Relaxed crystal structures

BaSm5Al3Si9ON20 (P1), relaxed in HSE06:
{"group": "P1", "cell": {"a": 6.135, "b": 9.496, "c": 9.499, "alpha": 60.06, "beta": 89.88, "gamma": 89.75}, "sites": [["Ba", "1a", -0.0028, -0.0031, 0.0076], ["Sm", "1a", 0.4957, 0.7512, 0.9985], ["Sm", "1a", 0.4942, 0.3365, 0.3333], ["Sm", "1a", 0.5001, 0.0016, 0.2475], ["Sm", "1a", 0.5, 0.2494, 0.749], ["Sm", "1a", 0.5027, 0.665, 0.6661], ["Al", "1a", 0.254, 0.6063, 0.3852], ["Al", "1a", 0.2546, 0.0099, 0.6032], ["Al", "1a", 0.7422, 0.3948, 0.9899], ["Si", "1a", 0.002, 0.4701, 0.7122], ["Si", "1a", 0.0079, 0.8193, 0.4644], ["Si", "1a", 0.0124, 0.7165, 0.8155], ["Si", "1a", 0.247, 0.3931, 0.0056], ["Si", "1a", 0.7492, 0.9924, 0.6063], ["Si", "1a", 0.7497, 0.6086, 0.3976], ["Si", "1a", 0.9854, 0.1826, 0.2819], ["Si", "1a", 0.9904, 0.2865, 0.5281], ["Si", "1a", 0.9949, 0.5322, 0.181], ["O", "1a", 0.5045, 0.001, 0.9977], ["N", "1a", 0.0017, 0.5212, 0.9971], ["N", "1a", 0.0783, 0.6684, 0.6634], ["N", "1a", 0.2061, 0.356, 0.8451], ["N", "1a", 0.2091, 0.8149, 0.3461], ["N", "1a", 0.2106, 0.8411, 0.8101], ["N", "1a", 0.2411, 0.2239, 0.1973], ["N", "1a", 0.2476, 0.2152, 0.5732], ["N", "1a", 0.2489, 0.5777, 0.2103], ["N", "1a", 0.4833, 0.493, 0.9912], ["N", "1a", 0.5134, 0.0038, 0.5068], ["N", "1a", 0.5136, 0.5099, 0.4843], ["N", "1a", 0.7474, 0.4245, 0.7859], ["N", "1a", 0.7554, 0.7778, 0.4189], ["N", "1a", 0.7565, 0.8007, 0.7757], ["N", "1a", 0.7902, 0.1872, 0.156], ["N", "1a", 0.7899, 0.1518, 0.6433], ["N", "1a", 0.7917, 0.6466, 0.2002], ["N", "1a", 0.9179, 0.3343, 0.3296], ["N", "1a", 0.9904, 0.0009, 0.478], ["N", "1a", 0.9902, 0.481, 0.5175]]}

BaLaAlO4 (P212121), relaxed in HSE06:
{"group": "P2_12_12_1", "cell": {"a": 5.824, "b": 7.259, "c": 9.849}, "sites": [["Ba", "4a", 0.014, 0.0848, 0.4196], ["La", "4a", 0.0153, 0.2464, 0.8029], ["Al", "4a", 0.0179, 0.5276, 0.4157], ["O", "4a", 0.0049, 0.4142, 0.5744], ["O", "4a", 0.1194, 0.7497, 0.4508], ["O", "4a", 0.2425, 0.4384, 0.3148], ["O", "4a", 0.24, 0.9895, 0.174]]}

BaAlBO4 (Cm), relaxed in HSE06:
{"group": "Cm", "cell": {"a": 8.799, "b": 5.195, "c": 5.034, "beta": 124.81}, "sites": [["Ba", "2a", 0, 0, 0], ["Al", "2a", 0.4831, 0, 0.4864], ["B", "2a", 0.7311, 0, 0.2348], ["O", "2a", 0.567, 0, 0.2452], ["O", "2a", 0.6673, 0, 0.8935], ["O", "4b", 0.3443, 0.2696, 0.4]]}

BaAl2Sb2O7 (R32), relaxed in HSE06:
{"group": "R32", "cell": {"a": 5.458, "c": 24.169}, "sites": [["Ba", "3a", 0, 0, 0], ["Al", "6c", 0, 0, 0.4291], ["Sb", "6c", 0, 0, 0.221], ["O", "3b", 0, 0, 0.5], ["O", "18f", 0.0002, 0.5911, 0.0696]]}

BaAlSi5O2N7 (P1), relaxed in HSE06:
{"group": "P1", "cell": {"a": 4.894, "b": 6.781, "c": 6.816, "alpha": 74.57, "beta": 69.69, "gamma": 69.03}, "sites": [["Ba", "1a", 0, 0, 0], ["Al", "1a", 0.6193, 0.5009, 0.1583], ["Si", "1a", 0.1197, 0.3031, 0.3445], ["Si", "1a", 0.2851, 0.8269, 0.4879], ["Si", "1a", 0.3016, 0.4345, 0.8647], ["Si", "1a", 0.6141, 0.1121, 0.5453], ["Si", "1a", 0.7892, 0.6266, 0.6691], ["O", "1a", 0.4131, 0.7444, 0.2585], ["O", "1a", 0.8719, 0.4702, 0.5005], ["N", "1a", 0.0129, 0.0699, 0.4605], ["N", "1a", 0.037, 0.4132, 0.1087], ["N", "1a", 0.1119, 0.6543, 0.6946], ["N", "1a", 0.4358, 0.1952, 0.7813], ["N", "1a", 0.4863, 0.2697, 0.3301], ["N", "1a", 0.5698, 0.5241, 0.8979], ["N", "1a", 0.5681, 0.8635, 0.5601]]}

BaPbAl4O8 (Imm2), relaxed in HSE06:
{"group": "Imm2", "cell": {"a": 8.398, "b": 9.202, "c": 5.099}, "sites": [["Ba", "2a", 0, 0, 0], ["Pb", "2b", 0, 0.5, 0.4443], ["Al", "8e", 0.2028, 0.335, 0.9706], ["O", "4c", 0.2123, 0, 0.577], ["O", "4d", 0, 0.3345, 0.0522], ["O", "8e", 0.2237, 0.3201, 0.6293]]}

BaPbAl4O8 (Pm), relaxed in HSE06:
{"group": "Pm", "cell": {"a": 5.159, "b": 8.616, "c": 5.277, "beta": 118.99}, "sites": [["Ba", "1a", 0, 0, 0], ["Pb", "1b", 0.0491, 0.5, 0.0769], ["Al", "2c", 0.3481, 0.194, 0.6597], ["Al", "2c", 0.6952, 0.3045, 0.3434], ["O", "1a", 0.3919, 0, 0.582], ["O", "1b", 0.7874, 0.5, 0.3211], ["O", "2c", 0.3769, 0.3054, 0.39], ["O", "2c", 0.63, 0.2248, 0.0136], ["O", "2c", 0.9983, 0.2163, 0.6309]]}

BaAlBO4 (R3), relaxed in HSE06:
{"group": "R3", "cell": {"a": 5.051, "c": 12.792}, "sites": [["Ba", "3a", 0, 0, 0], ["Al", "3a", 0, 0, 0.4896], ["B", "3a", 0, 0, 0.2382], ["O", "3a", 0, 0, 0.3535], ["O", "9b", 0.0317, 0.6003, 0.8662]]}
